Relaxed structures from a DFT study of gaseous Co(MeCp)(CO)2; name: dicarbonyl(methylcyclopentadienyl)cobalt

They can include metastable forms and fragments. An ion may have rearranged or come apart. Learned potentials proposed many of the starting structures.

The neutral form of Co(MeCp)(CO)2 (8 C, 1 Co, 7 H and 2 O atoms, singlet), relaxed in ωB97X-D3(BJ):
18
pbc="F F F"
Co -0.394 0.81 -0.513
C 1.37 -0.321 -0.318
C 0.392 -0.72 0.638
C 0.564 -0.744 2.131
C -0.764 -1.209 -0.081
C -0.521 -1.058 -1.459
C 0.789 -0.471 -1.607
H 2.358 0.08 -0.094
H -0.395 -0.583 2.646
H 1.266 0.036 2.46
H 0.96 -1.72 2.455
H -1.672 -1.597 0.38
H -1.205 -1.303 -2.27
H 1.263 -0.219 -2.555
C -1.059 1.769 0.787
O -1.487 2.369 1.664
C -0.654 2.043 -1.728
O -0.811 2.838 -2.536

The cation of Co(MeCp)(CO)2 (8 C, 1 Co, 7 H and 2 O atoms, charge +1, doublet), relaxed in ωB97X-D3(BJ):
18
pbc="F F F"
Co -0.189 0.955 -0.479
C 1.431 -0.384 -0.295
C 0.42 -0.688 0.66
C 0.593 -0.783 2.145
C -0.784 -1.062 -0.081
C -0.523 -0.917 -1.442
C 0.849 -0.441 -1.584
H 2.449 -0.069 -0.061
H -0.347 -0.582 2.679
H 1.369 -0.094 2.506
H 0.905 -1.808 2.401
H -1.727 -1.374 0.369
H -1.224 -1.09 -2.26
H 1.357 -0.245 -2.529
C -1.109 1.766 0.915
O -1.684 2.199 1.781
C -0.725 2.012 -1.915
O -1.062 2.605 -2.81

The anion of Co(MeCp)(CO)2 (8 C, 1 Co, 7 H and 2 O atoms, charge -1, doublet), relaxed in ωB97X-D3(BJ):
18
pbc="F F F"
Co -0.659 0.501 0.827
C 0.952 -1.036 0.385
C 0.699 -0.278 -0.794
C 1.665 0.647 -1.482
C -0.644 -0.541 -1.189
C -1.191 -1.517 -0.299
C -0.207 -1.822 0.671
H 1.89 -1.046 0.943
H 1.133 1.479 -1.972
H 2.37 1.089 -0.759
H 2.258 0.125 -2.256
H -1.147 -0.106 -2.055
H -2.211 -1.904 -0.324
H -0.333 -2.487 1.527
C -0.146 2.21 0.832
O 0.152 3.337 0.875
C -1.896 0.594 2.113
O -2.684 0.754 2.958
